Relaxed structures from a DFT study of NH2 adsorbed on Mo(110) precovered with 3.6 Br per nm²

They can include metastable forms and reference structures, such as a clean host or a free molecule. Learned potentials proposed many of the starting structures, and made any amorphous part.

A slab (Br4H2Mo64N), relaxed in rev-vdW-DF2 with the first 32 atoms held:
71
Lattice="10.9074 0 0 -3.6358 10.2836 0 0 0 22.5" pbc="T T F"
Mo 0 0 6
Mo 2.727 0 6
Mo 5.454 0 6
Mo 8.181 0 6
Mo -0.909 2.571 6
Mo 1.818 2.571 6
Mo 4.545 2.571 6
Mo 7.272 2.571 6
Mo -1.818 5.142 6
Mo 0.909 5.142 6
Mo 3.636 5.142 6
Mo 6.363 5.142 6
Mo -2.727 7.713 6
Mo 0 7.713 6
Mo 2.727 7.713 6
Mo 5.454 7.713 6
Mo 0.909 1.285 8.226
Mo 3.636 1.285 8.226
Mo 6.363 1.285 8.226
Mo 9.089 1.285 8.226
Mo 0 3.856 8.226
Mo 2.727 3.856 8.226
Mo 5.454 3.856 8.226
Mo 8.181 3.856 8.226
Mo -0.909 6.427 8.226
Mo 1.818 6.427 8.226
Mo 4.545 6.427 8.226
Mo 7.272 6.427 8.226
Mo -1.818 8.998 8.226
Mo 0.909 8.998 8.226
Mo 3.636 8.998 8.226
Mo 6.363 8.998 8.226
Mo 8.166 0.013 10.426
Mo 0.894 5.141 10.44
Mo 6.377 5.126 10.42
Mo 0.003 7.734 10.448
Mo -0.91 10.282 10.435
Mo -0.001 0.008 10.485
Mo 5.452 0.005 10.472
Mo -0.904 2.566 10.481
Mo 1.838 2.569 10.461
Mo 4.548 2.571 10.471
Mo 7.268 2.56 10.461
Mo 3.64 5.138 10.478
Mo 9.081 5.146 10.463
Mo -2.723 7.71 10.461
Mo 2.722 7.709 10.465
Mo 5.449 7.708 10.474
Mo 6.454 1.216 12.616
Mo 3.631 1.282 12.633
Mo 5.504 3.827 12.64
Mo 0.087 3.857 12.588
Mo 2.653 3.898 12.619
Mo 8.132 3.923 12.636
Mo -0.861 6.418 12.604
Mo 4.61 6.364 12.599
Mo 1.827 6.473 12.622
Mo 7.25 6.457 12.623
Mo -1.81 8.936 12.65
Mo 3.595 9.011 12.641
Mo 6.273 9.01 12.566
Mo 0.824 9.061 12.608
Mo 0.907 1.252 12.672
Mo 9.099 1.309 12.688
N -0.444 1.293 14.379
Br 3.99 2.981 14.719
Br -1.23 4.74 14.731
Br 3.321 7.302 14.721
Br 7.555 8.134 14.745
H 10.506 0.468 14.984
H -0.483 2.118 14.984

A slab (Br4H2Mo64N), relaxed in rev-vdW-DF2 with the first 32 atoms held:
71
Lattice="10.9074 0 0 -3.6358 10.2836 0 0 0 22.5" pbc="T T F"
Mo 0 0 6
Mo 2.727 0 6
Mo 5.454 0 6
Mo 8.181 0 6
Mo -0.909 2.571 6
Mo 1.818 2.571 6
Mo 4.545 2.571 6
Mo 7.272 2.571 6
Mo -1.818 5.142 6
Mo 0.909 5.142 6
Mo 3.636 5.142 6
Mo 6.363 5.142 6
Mo -2.727 7.713 6
Mo 0 7.713 6
Mo 2.727 7.713 6
Mo 5.454 7.713 6
Mo 0.909 1.285 8.226
Mo 3.636 1.285 8.226
Mo 6.363 1.285 8.226
Mo 9.089 1.285 8.226
Mo 0 3.856 8.226
Mo 2.727 3.856 8.226
Mo 5.454 3.856 8.226
Mo 8.181 3.856 8.226
Mo -0.909 6.427 8.226
Mo 1.818 6.427 8.226
Mo 4.545 6.427 8.226
Mo 7.272 6.427 8.226
Mo -1.818 8.998 8.226
Mo 0.909 8.998 8.226
Mo 3.636 8.998 8.226
Mo 6.363 8.998 8.226
Mo 7.288 2.58 10.445
Mo 3.654 5.146 10.445
Mo 9.084 5.131 10.448
Mo 2.715 7.704 10.432
Mo 5.459 0.014 10.471
Mo 8.169 0.008 10.478
Mo 4.55 2.549 10.461
Mo -0.898 2.582 10.47
Mo 1.824 2.561 10.473
Mo 0.908 5.137 10.469
Mo 6.366 5.15 10.464
Mo -2.709 7.717 10.455
Mo -0.006 7.709 10.463
Mo 5.457 7.719 10.479
Mo -0.924 10.271 10.459
Mo 7.261 10.276 10.465
Mo 1.019 1.266 12.623
Mo 8.989 1.307 12.611
Mo 2.744 3.84 12.607
Mo 8.242 3.789 12.625
Mo 5.49 3.886 12.573
Mo -0.891 6.4 12.63
Mo 1.874 6.385 12.588
Mo 7.276 6.408 12.61
Mo 4.478 6.468 12.621
Mo 0.941 8.915 12.581
Mo 3.582 8.997 12.634
Mo 6.44 8.95 12.627
Mo 3.677 1.306 12.674
Mo 6.314 1.306 12.707
Mo -0.07 3.928 12.65
Mo -1.896 9.076 12.661
N 4.975 1.284 14.416
Br 1.251 2.982 14.731
Br 5.798 5.52 14.724
Br -0.547 8.127 14.724
Br 5.094 9.873 14.712
H 5.03 0.448 15.007
H 4.911 2.107 15.022

A slab (Br4H2Mo64N), relaxed in rev-vdW-DF2 with the first 32 atoms held:
71
Lattice="10.9074 0 0 -3.6358 10.2836 0 0 0 22.5" pbc="T T F"
Mo 0 0 6
Mo 2.727 0 6
Mo 5.454 0 6
Mo 8.181 0 6
Mo -0.909 2.571 6
Mo 1.818 2.571 6
Mo 4.545 2.571 6
Mo 7.272 2.571 6
Mo -1.818 5.142 6
Mo 0.909 5.142 6
Mo 3.636 5.142 6
Mo 6.363 5.142 6
Mo -2.727 7.713 6
Mo 0 7.713 6
Mo 2.727 7.713 6
Mo 5.454 7.713 6
Mo 0.909 1.285 8.226
Mo 3.636 1.285 8.226
Mo 6.363 1.285 8.226
Mo 9.089 1.285 8.226
Mo 0 3.856 8.226
Mo 2.727 3.856 8.226
Mo 5.454 3.856 8.226
Mo 8.181 3.856 8.226
Mo -0.909 6.427 8.226
Mo 1.818 6.427 8.226
Mo 4.545 6.427 8.226
Mo 7.272 6.427 8.226
Mo -1.818 8.998 8.226
Mo 0.909 8.998 8.226
Mo 3.636 8.998 8.226
Mo 6.363 8.998 8.226
Mo 10.893 0.011 10.44
Mo 9.992 2.557 10.447
Mo 3.63 5.152 10.404
Mo 8.195 0.008 10.451
Mo 1.811 2.574 10.467
Mo 4.54 2.571 10.467
Mo 7.277 2.572 10.463
Mo -1.796 5.146 10.451
Mo 0.915 5.135 10.472
Mo 6.362 5.147 10.476
Mo -0.003 7.705 10.464
Mo 2.734 7.724 10.476
Mo 5.443 7.723 10.474
Mo 8.174 7.719 10.479
Mo -0.914 10.279 10.473
Mo 1.829 10.258 10.458
Mo 3.709 1.215 12.618
Mo 9.182 1.217 12.626
Mo 0.883 1.347 12.632
Mo 6.41 1.321 12.584
Mo 2.759 3.804 12.628
Mo 8.193 3.83 12.621
Mo -0.067 3.873 12.621
Mo 5.376 3.91 12.599
Mo 1.872 6.31 12.584
Mo 4.496 6.438 12.636
Mo 7.36 6.383 12.624
Mo -1.761 8.987 12.584
Mo 6.269 9.009 12.627
Mo -0.983 6.498 12.664
Mo 3.588 9.017 12.704
Mo 0.889 9.055 12.691
N 2.23 8.954 14.394
Br 2.42 2.125 14.739
Br 6.688 2.98 14.714
Br 0.352 5.573 14.737
Br 6.016 7.282 14.725
H 2.274 8.105 14.969
H 2.169 9.764 15.019

A slab (Br4H2Mo64N), relaxed in rev-vdW-DF2 with the first 32 atoms held:
71
Lattice="10.9074 0 0 -3.6358 10.2836 0 0 0 22.5" pbc="T T F"
Mo 0 0 6
Mo 2.727 0 6
Mo 5.454 0 6
Mo 8.181 0 6
Mo -0.909 2.571 6
Mo 1.818 2.571 6
Mo 4.545 2.571 6
Mo 7.272 2.571 6
Mo -1.818 5.142 6
Mo 0.909 5.142 6
Mo 3.636 5.142 6
Mo 6.363 5.142 6
Mo -2.727 7.713 6
Mo 0 7.713 6
Mo 2.727 7.713 6
Mo 5.454 7.713 6
Mo 0.909 1.285 8.226
Mo 3.636 1.285 8.226
Mo 6.363 1.285 8.226
Mo 9.089 1.285 8.226
Mo 0 3.856 8.226
Mo 2.727 3.856 8.226
Mo 5.454 3.856 8.226
Mo 8.181 3.856 8.226
Mo -0.909 6.427 8.226
Mo 1.818 6.427 8.226
Mo 4.545 6.427 8.226
Mo 7.272 6.427 8.226
Mo -1.818 8.998 8.226
Mo 0.909 8.998 8.226
Mo 3.636 8.998 8.226
Mo 6.363 8.998 8.226
Mo 2.728 0.004 10.422
Mo 8.169 0.008 10.441
Mo 0.913 5.133 10.426
Mo 6.363 5.132 10.446
Mo 5.452 0.008 10.483
Mo 10.904 0.005 10.489
Mo -0.904 2.563 10.472
Mo 1.813 2.558 10.473
Mo 4.546 2.562 10.478
Mo 7.292 2.571 10.452
Mo -1.812 5.141 10.462
Mo 3.627 5.144 10.464
Mo -0.002 7.71 10.466
Mo 2.734 7.713 10.457
Mo 5.457 7.734 10.458
Mo 8.177 7.717 10.464
Mo 1.021 1.235 12.625
Mo 9.031 1.327 12.636
Mo -0.017 3.863 12.631
Mo 2.729 3.925 12.616
Mo 5.541 3.861 12.589
Mo 8.139 3.918 12.618
Mo -0.867 6.345 12.594
Mo 1.795 6.445 12.62
Mo 4.548 6.406 12.584
Mo 7.326 6.435 12.613
Mo 3.655 8.925 12.649
Mo -1.81 8.976 12.634
Mo 0.793 8.995 12.58
Mo 6.251 9.04 12.63
Mo 3.643 1.313 12.684
Mo 6.382 1.271 12.68
N 5.007 1.29 14.376
Br -0.329 2.154 14.714
Br 4.25 4.743 14.742
Br 2.103 8.135 14.745
Br 7.594 8.12 14.72
H 5.053 0.463 14.978
H 4.963 2.112 14.985
